Relaxed structures: I-42d CuPN2(110) on Cc BiScO3(010)

4 cells of CuPN2(110) on 1 of BiScO3(010), with [1-1-1] along [100]; the film is strained by −0.2% and −2.3% in the plane and +1.3% along its normal. The learned potential PET-MAD placed the film on the substrate, for up to three pairs of terminations. DFT then relaxed up to 6 Å on each side of the interface, with the rest of the substrate held and the rest of the film rigid, and the same atoms of each slab alone.

The strained slab of I-42d CuPN2(110) alone (48 Cu, 96 N and 48 P atoms), relaxed in r2SCAN+rVV10:
192
Lattice="9.8554 0 0 3.1643 9.5394 0 0 0 32" pbc="T T F"
N 3.574 2.827 6.66
N 8.502 2.826 6.66
N 2.692 7.596 6.66
N 7.62 7.596 6.66
Cu 4.521 4.392 6.917
Cu 9.45 4.391 6.917
Cu 3.64 9.161 6.917
Cu 8.568 9.161 6.917
N 2.011 0.627 7.493
N 6.939 0.626 7.493
N 6.057 5.396 7.493
N 10.985 5.396 7.493
P 2.49 2.188 7.566
P 7.419 2.188 7.566
P 6.537 6.958 7.566
P 11.464 6.957 7.566
Cu 4.503 2.113 8.463
Cu 9.43 2.115 8.467
Cu 3.621 6.883 8.464
Cu 8.548 6.883 8.466
N 1.425 2.972 8.559
N 6.353 2.972 8.559
N 5.471 7.741 8.559
N 10.399 7.741 8.559
P 1.613 4.589 8.846
P 6.541 4.589 8.846
P 5.659 9.358 8.846
P 10.587 9.358 8.846
N 4.051 0.222 9.138
N 8.979 0.222 9.138
N 3.169 4.992 9.138
N 8.097 4.992 9.138
N 1.58 0.222 10.154
N 6.507 0.222 10.154
N 5.626 4.991 10.154
N 10.553 4.992 10.154
P 4.063 4.572 10.432
P 8.991 4.572 10.432
P 3.182 9.341 10.432
P 8.109 9.342 10.432
Cu 2.086 2.194 10.481
Cu 7.014 2.194 10.48
Cu 6.132 6.964 10.48
Cu 11.06 6.964 10.481
N 3.973 2.96 10.678
N 8.9 2.96 10.678
N 3.091 7.729 10.678
N 8.019 7.729 10.678
N 4.41 0.581 11.776
N 9.337 0.581 11.776
N 3.528 5.351 11.776
N 8.456 5.351 11.776
P 4.513 2.196 12.022
P 9.44 2.196 12.022
Cu 1.614 4.592 12.001
Cu 6.542 4.592 12.001
P 3.631 6.965 12.022
P 8.559 6.965 12.022
Cu 5.66 9.362 12.001
Cu 10.588 9.362 12.001
N 1.153 2.6 12.302
N 6.081 2.6 12.302
N 5.199 7.37 12.302
N 10.127 7.37 12.302
N 3.616 2.604 13.336
N 8.544 2.604 13.336
N 2.734 7.374 13.336
N 7.662 7.374 13.336
P 2.053 2.201 13.612
P 6.981 2.201 13.612
Cu 4.085 4.599 13.631
Cu 9.013 4.599 13.631
P 6.099 6.971 13.612
P 11.027 6.971 13.612
Cu 3.204 9.369 13.631
Cu 8.132 9.369 13.631
N 1.949 0.596 13.885
N 6.877 0.596 13.885
N 5.995 5.366 13.885
N 10.923 5.366 13.885
N 1.503 2.981 14.942
N 6.431 2.981 14.942
N 5.549 7.751 14.942
N 10.477 7.751 14.942
Cu 4.524 2.21 15.193
Cu 9.452 2.21 15.193
P 1.613 4.585 15.216
P 6.54 4.585 15.216
Cu 3.643 6.98 15.193
Cu 8.57 6.98 15.193
P 5.659 9.355 15.216
P 10.586 9.355 15.216
N 4.058 0.215 15.49
N 8.986 0.215 15.49
N 3.176 4.985 15.49
N 8.104 4.985 15.49
N 1.593 0.22 16.525
N 6.521 0.22 16.525
N 5.639 4.989 16.525
N 10.567 4.989 16.525
Cu 2.062 2.214 16.819
Cu 6.99 2.214 16.819
P 4.076 4.586 16.801
P 9.004 4.586 16.801
Cu 6.108 6.984 16.819
Cu 11.036 6.984 16.819
P 3.195 9.355 16.801
P 8.122 9.355 16.801
N 3.972 2.981 17.073
N 8.9 2.981 17.073
N 3.091 7.75 17.073
N 8.018 7.75 17.073
N 4.408 0.596 18.13
N 9.336 0.596 18.13
N 3.526 5.366 18.13
N 8.454 5.366 18.13
P 4.517 2.2 18.404
P 9.445 2.2 18.404
Cu 1.62 4.595 18.382
Cu 6.547 4.595 18.382
P 3.635 6.97 18.404
P 8.563 6.97 18.404
Cu 5.665 9.365 18.382
Cu 10.593 9.365 18.382
N 1.153 2.6 18.679
N 6.081 2.6 18.679
N 5.199 7.37 18.679
N 10.127 7.37 18.679
N 3.616 2.604 19.713
N 8.544 2.604 19.713
N 2.734 7.374 19.713
N 7.662 7.374 19.713
P 2.053 2.201 19.989
P 6.981 2.201 19.989
Cu 4.085 4.599 20.008
Cu 9.013 4.599 20.008
P 6.099 6.971 19.989
P 11.027 6.971 19.989
Cu 3.204 9.369 20.008
Cu 8.132 9.369 20.008
N 1.948 0.584 20.224
N 6.875 0.584 20.224
N 5.993 5.354 20.224
N 10.921 5.354 20.224
N 1.515 2.967 21.328
N 6.442 2.967 21.328
N 5.561 7.736 21.328
N 10.489 7.736 21.328
Cu 4.54 2.214 21.543
Cu 9.468 2.214 21.543
Cu 3.659 6.984 21.543
Cu 8.586 6.984 21.543
P 1.613 4.577 21.565
P 6.541 4.577 21.565
P 5.659 9.347 21.565
P 10.587 9.347 21.565
N 4.061 0.232 21.822
N 8.989 0.232 21.822
N 3.179 5.001 21.822
N 8.107 5.001 21.822
N 1.608 0.228 22.864
N 6.535 0.228 22.864
N 5.654 4.998 22.864
N 10.582 4.998 22.864
P 4.09 4.591 23.138
P 9.017 4.591 23.138
P 3.208 9.361 23.138
P 8.136 9.361 23.138
N 3.896 2.973 23.405
N 8.824 2.973 23.405
N 3.015 7.743 23.405
N 7.942 7.743 23.405
Cu 2.042 2.114 23.52
Cu 6.97 2.114 23.52
Cu 6.088 6.884 23.52
Cu 11.016 6.884 23.52
P 4.942 2.197 24.419
P 9.87 2.197 24.419
P 4.06 6.966 24.419
P 8.988 6.966 24.419
N 4.474 0.633 24.477
N 9.402 0.633 24.477
N 3.592 5.403 24.477
N 8.52 5.403 24.477
Cu 2.032 4.403 24.996
Cu 6.959 4.403 24.996
Cu 6.078 9.172 24.996
Cu 11.005 9.172 24.996
N 1.102 2.828 25.3
N 6.029 2.828 25.3
N 5.148 7.598 25.3
N 10.075 7.598 25.3
